Relaxed structures: P42/mnm RuO2(100) on P4/nmm LaSF(001)

6 cells of RuO2(100) on 5 of LaSF(001), with [001] along [120]; the film is strained by +1.1% and −3.2% in the plane and +0.9% along its normal. The learned potential PET-MAD placed the film on the substrate, for up to three pairs of terminations. DFT then relaxed up to 6 Å on each side of the interface, with the rest of the substrate held and the rest of the film rigid, and the same atoms of each slab alone.

The interface (30 F, 30 La, 72 O, 36 Ru and 30 S atoms), relaxed in r2SCAN+rVV10:
198
Lattice="4.0386 8.0772 0 -8.0772 4.0386 0 0 0 48" pbc="T T F"
S -6.056 4.04 7.229
S -2.017 4.04 7.229
S -6.056 8.078 7.229
S -2.017 8.078 7.229
S 2.022 8.078 7.229
La 0.004 2.014 8.124
La -4.034 6.053 8.124
La 0.004 6.053 8.124
La -4.034 10.092 8.124
La 0.004 10.092 8.124
F -2.017 2.016 9.74
F -4.033 4.034 9.742
F 0.006 4.034 9.742
F -6.055 6.054 9.74
F -2.017 6.054 9.74
F 2.022 6.054 9.74
F -4.033 8.072 9.742
F 0.006 8.072 9.742
F -2.017 10.093 9.74
F -4.033 12.111 9.742
La -6.056 4.037 11.346
La -2.017 4.037 11.346
La -6.056 8.076 11.346
La -2.017 8.076 11.346
La 2.022 8.076 11.346
S -4.039 2.019 12.169
S 0 2.019 12.169
S -4.039 6.058 12.169
S 0 6.058 12.169
S -4.039 10.097 12.169
S -6.058 4.039 14.275
S -2.019 4.039 14.275
S 2.019 4.039 14.275
S -2.019 8.077 14.275
S 2.019 8.077 14.275
La -4.039 2.019 15.097
La 0 2.019 15.097
La -4.039 6.058 15.097
La 0 6.058 15.097
La -4.039 10.097 15.097
F 0 0 16.688
F -2.019 2.019 16.688
F -4.039 4.039 16.688
F 0 4.039 16.688
F -6.058 6.058 16.688
F -2.019 6.058 16.688
F 2.019 6.058 16.688
F -4.039 8.077 16.688
F 0 8.077 16.688
F -2.019 10.096 16.688
La -6.058 4.039 18.28
La -2.019 4.039 18.28
La 2.019 4.039 18.28
La -2.019 8.077 18.28
La 2.019 8.077 18.28
S -4.039 2.019 19.102
S 0 2.019 19.102
S -4.039 6.058 19.102
S 0 6.058 19.102
S -4.039 10.097 19.102
S -6.058 4.039 21.207
S -2.019 4.039 21.207
S 2.019 4.039 21.207
S -2.019 8.077 21.207
S 2.019 8.077 21.207
La -0.011 2.001 21.987
La 0.006 6.064 21.98
La -0.018 10.065 22.029
La -4.022 10.159 21.993
La -4.018 6.004 22.161
F -6.201 6.004 23.474
F -4.016 3.763 23.61
F 1.945 6.091 23.582
F -4.021 8.339 23.583
F -1.921 2.015 23.707
F -0.052 3.978 23.651
F -1.669 6.098 23.689
F 0.008 8.166 23.731
F -4.031 12.054 23.743
F -2.083 10.115 23.807
La -6.059 8.02 24.918
S -3.986 6.031 25.23
La 2.041 8.1 25.199
La -1.979 3.913 25.328
La -2.157 8.132 25.3
La -5.927 3.91 25.506
S -0.075 6.033 26.079
S 0.479 1.988 26.247
S -3.883 1.99 26.318
S -4.732 9.985 26.411
O -3.029 7.697 27.422
O -2.273 10.6 27.423
O -4.631 4.833 27.548
O 2.061 8.467 27.528
O -1.298 3.401 27.6
O 0.375 5.789 27.648
Ru -0.69 1.593 28.358
Ru -4.704 3.143 28.426
Ru 0.457 3.859 28.409
Ru 2.12 6.705 28.397
Ru -3.306 6.012 28.506
Ru -1.89 8.91 28.471
O 2.131 4.864 29.166
O 3.609 7.747 29.174
O 0.91 2.206 29.268
O -3.212 4.244 29.344
O -1.811 7.037 29.319
O -0.392 9.598 29.445
O -3.281 9.361 29.705
O -5.844 3.907 29.807
O -4.529 6.622 29.761
O 0.945 7.275 29.817
O -1.83 1.912 29.881
O -0.521 4.63 29.853
Ru -4.694 8.376 30.607
Ru -3.354 11.108 30.601
Ru -1.985 3.669 30.718
Ru -5.967 5.645 30.685
Ru -0.585 6.372 30.683
Ru 0.815 8.994 30.775
O -4.817 10.13 31.509
O -3.409 2.685 31.642
O -7.457 4.731 31.589
O -2.077 5.432 31.582
O -6.128 7.418 31.563
O -0.708 8.082 31.637
O -4.757 5.061 32.032
O 0.62 5.729 32.042
O -3.442 7.785 32
O -2.118 10.452 32.001
O -0.733 3.057 32.058
O 2.014 8.41 32.084
Ru -4.676 3.326 32.942
Ru 0.732 4 32.943
Ru -3.318 6.036 32.939
Ru -1.986 8.724 32.928
Ru -0.603 1.312 32.966
Ru 2.083 6.678 32.959
O 0.82 2.271 33.875
O -3.218 4.29 33.875
O 2.167 4.963 33.875
O -1.872 6.983 33.875
O 3.513 7.656 33.875
O -0.526 9.675 33.875
O -1.874 1.941 34.257
O -5.913 3.96 34.257
O -0.528 4.633 34.257
O -4.567 6.653 34.257
O 0.818 7.326 34.257
O -3.22 9.345 34.257
Ru -1.953 3.652 35.196
Ru -5.992 5.671 35.196
Ru -0.607 6.345 35.196
Ru -4.645 8.364 35.196
Ru 0.739 9.037 35.196
Ru -3.299 11.056 35.196
O -3.397 2.692 36.107
O -7.436 4.711 36.107
O -2.051 5.384 36.107
O -6.09 7.403 36.107
O -0.705 8.076 36.107
O -4.744 10.096 36.107
O -0.701 3.028 36.542
O -4.74 5.048 36.542
O 0.645 5.721 36.542
O -3.394 7.74 36.542
O 1.991 8.413 36.542
O -2.047 10.432 36.542
Ru -0.596 1.293 37.459
Ru -4.634 3.312 37.459
Ru 0.75 3.985 37.459
Ru -3.288 6.004 37.459
Ru 2.097 6.677 37.459
Ru -1.942 8.697 37.459
O 0.859 2.248 38.378
O -3.179 4.267 38.378
O 2.205 4.94 38.378
O -1.833 6.96 38.378
O 3.551 7.633 38.378
O -0.487 9.652 38.378
O -1.804 1.895 38.855
O -5.842 3.914 38.855
O -0.458 4.587 38.855
O -4.496 6.606 38.855
O 0.889 7.279 38.855
O -3.15 9.299 38.855
Ru -2.011 3.681 39.723
Ru -6.049 5.701 39.723
Ru -0.664 6.374 39.723
Ru -4.703 8.393 39.723
Ru 0.682 9.066 39.723
Ru -3.357 11.085 39.723
O -3.163 2.576 40.718
O -7.202 4.595 40.718
O -1.817 5.268 40.718
O -5.856 7.287 40.718
O -0.471 7.96 40.718
O -4.51 9.98 40.718

The strained slab of P42/mnm RuO2(100) alone (72 O and 36 Ru atoms), relaxed in r2SCAN+rVV10:
108
Lattice="4.0386 8.0772 0 -8.0772 4.0386 0 0 0 26.88" pbc="T T F"
O -0.429 2.839 6.785
O -4.467 4.859 6.785
O 0.917 5.532 6.785
O -3.121 7.551 6.785
O 2.264 8.224 6.785
O -1.775 10.244 6.785
Ru -0.649 1.267 7.79
Ru -4.688 3.286 7.79
Ru 0.697 3.959 7.79
Ru -3.342 5.979 7.79
Ru 2.043 6.652 7.79
Ru -1.996 8.671 7.79
O 0.914 2.168 8.651
O -3.125 4.187 8.651
O 2.26 4.86 8.651
O -1.778 6.88 8.651
O 3.606 7.553 8.651
O -0.432 9.572 8.651
O -1.812 1.849 9.144
O -5.851 3.868 9.144
O -0.466 4.541 9.144
O -4.504 6.56 9.144
O 0.88 7.233 9.144
O -3.158 9.253 9.144
Ru -1.934 3.592 10.055
Ru -5.972 5.612 10.055
Ru -0.587 6.285 10.055
Ru -4.626 8.304 10.055
Ru 0.759 8.977 10.055
Ru -3.28 10.996 10.055
O -3.406 2.646 10.955
O -7.445 4.665 10.955
O -2.06 5.338 10.955
O -6.099 7.358 10.955
O -0.714 8.031 10.955
O -4.753 10.05 10.955
O -0.714 2.983 11.411
O -4.753 5.002 11.411
O 0.632 5.675 11.411
O -3.406 7.694 11.411
O 1.978 8.367 11.411
O -2.06 10.387 11.411
Ru -0.607 1.247 12.321
Ru -4.646 3.266 12.321
Ru 0.739 3.939 12.321
Ru -3.299 5.958 12.321
Ru 2.085 6.631 12.321
Ru -1.953 8.651 12.321
O 0.837 2.207 13.246
O -3.202 4.226 13.246
O 2.183 4.899 13.246
O -1.855 6.918 13.246
O 3.529 7.591 13.246
O -0.509 9.611 13.246
O -1.858 1.877 13.628
O -5.896 3.896 13.628
O -0.511 4.569 13.628
O -4.55 6.588 13.628
O 0.835 7.261 13.628
O -3.204 9.281 13.628
Ru -1.936 3.588 14.567
Ru -5.975 5.607 14.567
Ru -0.59 6.28 14.567
Ru -4.629 8.3 14.567
Ru 0.756 8.973 14.567
Ru -3.282 10.992 14.567
O -3.381 2.627 15.478
O -7.419 4.647 15.478
O -2.034 5.32 15.478
O -6.073 7.339 15.478
O -0.688 8.012 15.478
O -4.727 10.031 15.478
O -0.685 2.964 15.914
O -4.723 4.983 15.914
O 0.662 5.656 15.914
O -3.377 7.676 15.914
O 2.008 8.349 15.914
O -2.031 10.368 15.914
Ru -0.579 1.228 16.831
Ru -4.618 3.247 16.831
Ru 0.767 3.92 16.831
Ru -3.272 5.94 16.831
Ru 2.113 6.613 16.831
Ru -1.925 8.632 16.831
O 0.876 2.184 17.75
O -3.163 4.203 17.75
O 2.222 4.876 17.75
O -1.817 6.895 17.75
O 3.568 7.568 17.75
O -0.471 9.588 17.75
O -1.787 1.83 18.227
O -5.826 3.85 18.227
O -0.441 4.523 18.227
O -4.48 6.542 18.227
O 0.905 7.215 18.227
O -3.133 9.234 18.227
Ru -1.994 3.617 19.094
Ru -6.033 5.636 19.094
Ru -0.648 6.309 19.094
Ru -4.686 8.329 19.094
Ru 0.698 9.002 19.094
Ru -3.34 11.021 19.094
O -3.147 2.511 20.089
O -7.185 4.531 20.089
O -1.801 5.204 20.089
O -5.839 7.223 20.089
O -0.454 7.896 20.089
O -4.493 9.915 20.089
